Relaxed crystal structures

FeSn2 (I4/mcm), relaxed in BEEF-vdW:
{"group": "I4/mcm", "cell": {"a": 6.624, "c": 5.369}, "sites": [["Fe", "4a", 0, 0, 0.25], ["Sn", "8h", 0.1616, 0.6616, 0]]}
